Relaxed structures: Pnna BiTaO4(010) on Fd-3m ZnAl2O4(111)

2 cells of BiTaO4(010) on 2 of ZnAl2O4(111), with [100] along [1-10]; the film is strained by +1.2% and −0.5% in the plane and +0.1% along its normal. The learned potential PET-MAD placed the film on the substrate, for up to three pairs of terminations. DFT then relaxed up to 6 Å on each side of the interface, with the rest of the substrate held and the rest of the film rigid, and the same atoms of each slab alone.

The interface (32 Al, 16 Bi, 128 O, 16 Ta and 16 Zn atoms), relaxed in r2SCAN+rVV10:
208
Lattice="-2.85 4.9364 0 -8.5501 -4.9364 0 0 0 56" pbc="T T F"
Al -5.715 3.277 7.166
Zn -5.801 -3.349 7.75
Zn -2.774 1.69 7.818
O -2.883 -0.165 8.015
O -7 2.537 8.033
O -4.432 2.521 8.022
O -9.844 -2.392 8.238
O -7.229 -2.381 8.206
O -8.526 -0.133 8.209
O -5.674 0.014 8.308
O -0.029 -0.017 8.297
Al -8.518 -3.272 9.132
Al -9.942 -0.804 9.131
Al -7.149 -0.836 9.119
Al -4.36 -0.798 9.277
Al -1.331 -0.769 9.294
Al -5.722 1.559 9.279
O -2.847 -1.644 10.101
O -8.536 -1.638 10.199
O -7.304 -4.216 10.359
O -5.671 -1.467 10.383
O -1.295 0.715 10.379
O -6.956 0.76 10.385
O -4.398 0.752 10.355
O -2.877 3.458 10.38
Zn -5.745 -3.315 10.986
Zn -2.809 1.67 11.025
Al -8.531 -4.925 11.562
Al -5.725 -0.014 11.583
Zn -8.555 -1.647 12.099
Zn -2.846 -1.642 12.117
O -8.55 -3.478 12.812
O -10.137 -0.729 12.812
O -6.963 -0.729 12.812
O -4.437 -0.729 12.812
O -1.263 -0.729 12.812
O -5.7 1.459 12.812
O -5.7 -3.291 12.944
O -2.85 1.645 12.944
Al -7.125 -4.114 13.909
Al -5.7 -1.646 13.909
Al -7.125 0.823 13.909
Al -4.275 0.823 13.909
Al -1.425 0.823 13.909
Al -2.85 3.291 13.909
O -5.7 0 14.874
O 0 0 14.874
O -6.963 -2.562 15.007
O -4.437 -2.562 15.007
O -8.55 0.187 15.007
O -2.85 0.187 15.007
O -4.113 2.375 15.007
O -1.587 2.375 15.007
Zn -8.55 -1.645 15.655
Zn -2.85 -1.646 15.655
Al -5.7 -3.291 16.236
Al -2.85 1.645 16.236
Zn -5.7 0 16.818
Zn 0 0 16.818
O -6.963 -4.02 17.466
O -5.7 -1.833 17.466
O -7.287 0.916 17.466
O -4.113 0.916 17.466
O -1.587 0.916 17.466
O -2.85 3.104 17.466
O -8.55 -1.645 17.598
O -2.85 -1.646 17.598
Al -7.125 -2.468 18.563
Al -4.275 -2.468 18.563
Al -8.55 0 18.563
Al -2.85 0 18.563
Al -4.275 2.468 18.563
Al -1.425 2.468 18.563
O -5.7 -3.291 19.528
O -2.85 1.645 19.528
O -8.55 -3.104 19.661
O -9.813 -0.916 19.661
O -7.287 -0.916 19.661
O -4.113 -0.916 19.661
O -1.587 -0.916 19.661
O -5.7 1.833 19.661
Zn -8.547 -4.934 20.341
Zn -5.703 -0.002 20.322
Al -8.567 -1.646 20.879
Al -5.686 3.292 20.886
Zn -8.558 1.637 21.462
Zn -2.84 1.646 21.473
O -9.827 -2.369 22.112
O -7.287 -2.374 22.065
O -8.546 -0.182 22.089
O -2.853 -0.187 22.128
O -6.957 2.546 22.105
O -4.426 2.554 22.142
O -5.672 0.009 22.307
O -0.024 -0.008 22.287
Al -8.56 -3.26 23.223
Al -7.185 -0.871 23.167
Al -4.234 -0.853 23.194
Al -5.686 1.678 23.216
Al -9.965 -0.836 23.276
Al -4.273 4.114 23.275
O -7.232 -4.146 24.208
O -2.864 -1.653 24.197
O -8.534 -1.643 24.166
O -5.684 -1.542 24.279
O -6.983 0.738 24.331
O -1.352 0.772 24.317
O -2.862 3.477 24.376
O -4.422 0.738 24.489
Zn -8.622 1.565 25.057
Zn -2.823 1.753 25.225
Al -5.783 -0.107 25.301
Bi -8.636 -4.721 26.031
Bi -3.545 -2.003 26.655
O -5.719 -0.542 26.927
O -1.761 1.735 26.925
O -8.202 1.463 26.956
O -4.219 3.638 26.971
O -7.851 -3.035 28.134
O -9.623 -0.676 28.122
O -3.539 -0.646 28.329
O -5.378 1.785 28.276
Ta -9.675 -2.495 28.597
Ta -9.016 1.173 28.702
Ta -5.516 -0.088 28.819
Ta -4.521 3.671 28.931
O -7.321 0.211 29.335
O -5.598 -2.017 29.378
O -1.17 0.461 29.363
O -2.958 2.674 29.414
O -8.98 -2.256 30.551
O -4.749 0.222 30.606
O -9.61 0.673 30.571
O -5.288 3.194 30.669
Bi -8.575 -4.24 31.724
Bi -4.3 -1.772 31.724
Bi -8.091 -0.687 31.737
Bi -3.816 1.782 31.737
O -7.724 -2.671 32.882
O -9.877 -0.6 32.895
O -3.449 -0.202 32.882
O -5.601 1.868 32.895
O -5.153 -2.97 34.04
O -6.632 -0.531 34.015
O -0.878 -0.502 34.04
O -2.357 1.938 34.015
Ta -6.894 -2.517 34.682
Ta -10.456 -1.281 34.667
Ta -2.619 -0.049 34.682
Ta -6.181 1.187 34.667
O -8.725 -1.766 35.309
O -10.163 0.698 35.337
O -4.45 0.702 35.309
O -5.888 3.166 35.337
O -6.323 -1.832 36.455
O -2.048 0.636 36.455
O -7.008 1.041 36.468
O -2.733 3.509 36.468
Bi -8.81 -4.379 37.612
Bi -4.535 -1.91 37.612
Bi -7.867 -0.531 37.621
Bi -3.592 1.937 37.621
O -6.08 -0.614 38.779
O -8.23 1.448 38.767
O -1.805 1.854 38.779
O -3.956 3.916 38.767
O -7.95 -3.169 39.919
O -9.335 -0.683 39.904
O -3.675 -0.701 39.919
O -5.06 1.785 39.904
Ta -9.782 -2.406 40.556
Ta -5.507 0.062 40.556
Ta -9.069 1.297 40.563
Ta -4.794 3.765 40.563
O -5.778 -1.917 41.211
O -7.235 0.538 41.2
O -1.503 0.552 41.211
O -2.96 3.006 41.2
O -9.636 0.621 42.342
O -5.361 3.089 42.342
O -8.946 -2.261 42.354
O -4.671 0.207 42.354
Bi -8.575 -4.24 43.496
Bi -4.3 -1.772 43.496
Bi -8.091 -0.687 43.51
Bi -3.816 1.782 43.51
O -9.908 -0.647 44.605
O -5.633 1.821 44.605
O -7.757 -2.671 44.705
O -3.482 -0.203 44.705
O -7.99 1.944 45.739
O -3.715 4.412 45.739
O -6.544 -0.584 45.761
O -2.269 1.884 45.761
Ta -10.556 -1.299 46.39
Ta -6.281 1.169 46.39
Ta -6.845 -2.58 46.487
Ta -2.57 -0.112 46.487
O -8.718 -1.658 47.045
O -10.101 0.629 47.036
O -4.443 0.811 47.045
O -5.826 3.097 47.036
O -7.068 0.881 48.135
O -2.793 3.349 48.135
O -6.489 -1.915 48.273
O -2.214 0.553 48.273
Bi -8.09 -0.736 48.843
Bi -3.815 1.732 48.843

The strained slab of Pnna BiTaO4(010) alone (16 Bi, 64 O and 16 Ta atoms), relaxed in r2SCAN+rVV10:
96
Lattice="-2.85 4.9364 0 -8.5501 -4.9364 0 0 0 35.84" pbc="T T F"
Bi -8.392 -4.374 6.822
Bi -4.117 -1.906 6.822
O -5.795 -0.661 7.265
O -1.52 1.807 7.265
O -8.189 1.478 7.387
O -3.914 3.946 7.387
O -9.655 -0.598 8.406
O -5.38 1.87 8.406
O -7.892 -3.162 8.524
O -3.617 -0.694 8.524
Ta -9.807 -2.397 9
Ta -5.532 0.072 9
Ta -8.929 1.272 9.161
Ta -4.654 3.74 9.161
O -7.294 0.323 9.743
O -3.019 2.791 9.744
O -5.706 -1.937 9.755
O -1.43 0.531 9.755
O -8.936 -2.247 10.818
O -4.661 0.221 10.818
O -9.61 0.645 10.93
O -5.335 3.113 10.93
Bi -8.584 -4.25 12.03
Bi -4.309 -1.782 12.03
Bi -8.1 -0.697 12.043
Bi -3.825 1.771 12.043
O -7.733 -2.681 13.188
O -9.885 -0.611 13.201
O -3.458 -0.213 13.188
O -5.61 1.857 13.201
O -5.162 -2.981 14.345
O -6.641 -0.541 14.321
O -0.887 -0.512 14.345
O -2.365 1.927 14.321
Ta -6.903 -2.527 14.988
Ta -10.464 -1.292 14.972
Ta -2.628 -0.059 14.988
Ta -6.189 1.177 14.972
O -8.734 -1.777 15.614
O -10.171 0.687 15.643
O -4.459 0.692 15.614
O -5.896 3.156 15.643
O -6.332 -1.842 16.761
O -2.057 0.626 16.761
O -7.017 1.031 16.774
O -2.742 3.499 16.774
Bi -8.819 -4.389 17.918
Bi -4.544 -1.921 17.918
Bi -7.875 -0.542 17.927
Bi -3.6 1.926 17.927
O -6.089 -0.624 19.084
O -8.239 1.437 19.072
O -1.814 1.844 19.084
O -3.964 3.906 19.072
O -7.959 -3.179 20.224
O -9.344 -0.694 20.21
O -3.683 -0.711 20.224
O -5.069 1.774 20.21
Ta -9.791 -2.416 20.862
Ta -5.516 0.052 20.862
Ta -9.078 1.286 20.869
Ta -4.803 3.755 20.869
O -5.786 -1.927 21.516
O -7.244 0.527 21.506
O -1.511 0.541 21.516
O -2.969 2.996 21.506
O -9.645 0.611 22.648
O -5.37 3.079 22.648
O -8.955 -2.271 22.66
O -4.68 0.197 22.66
Bi -8.584 -4.25 23.802
Bi -4.309 -1.782 23.802
Bi -8.1 -0.697 23.815
Bi -3.825 1.771 23.815
O -9.916 -0.658 24.911
O -5.642 1.81 24.911
O -7.765 -2.681 25.011
O -3.49 -0.213 25.011
O -7.998 1.934 26.044
O -3.723 4.402 26.044
O -6.552 -0.595 26.067
O -2.277 1.874 26.067
Ta -10.565 -1.31 26.696
Ta -6.29 1.158 26.696
Ta -6.853 -2.591 26.793
Ta -2.578 -0.123 26.793
O -10.11 0.618 27.342
O -5.835 3.087 27.342
O -8.726 -1.668 27.351
O -4.451 0.8 27.351
O -7.076 0.87 28.441
O -2.801 3.338 28.441
O -6.498 -1.926 28.579
O -2.223 0.543 28.579
Bi -8.099 -0.746 29.149
Bi -3.824 1.722 29.149
